Relaxed crystal structures

RbHgBr3 (R-3c), relaxed in r2SCAN+rVV10:
{"group": "R-3c", "cell": {"a": 7.879, "c": 18.356}, "sites": [["Rb", "6a", 0, 0, 0.25], ["Hg", "6b", 0, 0, 0], ["Br", "18e", 0.4342, 0, 0.25]]}

RbHgI3 (Ama2), relaxed in r2SCAN+rVV10:
{"group": "Ama2", "cell": {"a": 9.078, "b": 8.309, "c": 12.006}, "sites": [["Rb", "4a", 0, 0, 0.528], ["Hg", "4b", 0.25, 0.0518, 0.1668], ["I", "4a", 0, 0, 0.0214], ["I", "4b", 0.25, 0.3635, 0.2435], ["I", "4b", 0.25, 0.8153, 0.3296]]}

RbIn4Br5 (R-3m), relaxed in r2SCAN+rVV10:
{"group": "R-3m", "cell": {"a": 4.709, "c": 56.526}, "sites": [["Rb", "3a", 0, 0, 0], ["In", "6c", 0, 0, 0.1991], ["In", "6c", 0, 0, 0.4025], ["Br", "3b", 0, 0, 0.5], ["Br", "6c", 0, 0, 0.1018], ["Br", "6c", 0, 0, 0.2975]]}

RbIn4Br5 (P4), relaxed in r2SCAN+rVV10:
{"group": "P4", "cell": {"a": 8.855, "c": 4.025}, "sites": [["Rb", "1a", 0, 0, 0.02], ["In", "4d", 0.4096, 0.2006, 0.1227], ["Br", "1b", 0.5, 0.5, 0.5375], ["Br", "4d", 0.0998, 0.3039, 0.5266]]}

RbIn4IBr4 (P4), relaxed in r2SCAN+rVV10:
{"group": "P4", "cell": {"a": 8.959, "c": 4.082}, "sites": [["Rb", "1a", 0, 0, 0.02], ["In", "4d", 0.4041, 0.1905, 0.1363], ["I", "1b", 0.5, 0.5, 0.5706], ["Br", "4d", 0.1018, 0.2998, 0.5287]]}

RbIn4BrCl4 (P4), relaxed in r2SCAN+rVV10:
{"group": "P4", "cell": {"a": 8.578, "c": 3.924}, "sites": [["Rb", "1a", 0, 0, 0.02], ["In", "4d", 0.4075, 0.1931, 0.1656], ["Br", "1b", 0.5, 0.5, 0.5746], ["Cl", "4d", 0.1015, 0.2984, 0.5328]]}

RbTl2In2Br5 (P2), relaxed in r2SCAN+rVV10:
{"group": "P2", "cell": {"a": 8.869, "b": 4.018, "c": 8.863, "beta": 90.06}, "sites": [["Rb", "1a", 0, 0.02, 0], ["In", "2e", 0.4053, 0.1471, 0.2002], ["Tl", "2e", 0.7981, 0.0123, 0.4085], ["Br", "1d", 0.5, 0.5285, 0.5], ["Br", "2e", 0.0977, 0.5216, 0.3039], ["Br", "2e", 0.6971, 0.5265, 0.1034]]}

RbTlIn3Br5 (P1), relaxed in r2SCAN+rVV10:
{"group": "P1", "cell": {"a": 8.854, "b": 4.052, "c": 8.852, "alpha": 89.62, "beta": 90.04, "gamma": 90.52}, "sites": [["Rb", "1a", 0, 0.024, 0], ["In", "1a", 0.4065, 0.145, 0.2096], ["In", "1a", 0.5886, 0.1436, 0.807], ["In", "1a", 0.2037, 0.892, 0.5935], ["Tl", "1a", 0.8023, 0.0241, 0.4134], ["Br", "1a", 0.5041, 0.528, 0.5035], ["Br", "1a", 0.0988, 0.5217, 0.305], ["Br", "1a", 0.9012, 0.5251, 0.6993], ["Br", "1a", 0.6982, 0.5251, 0.1076], ["Br", "1a", 0.3045, 0.5313, 0.9046]]}
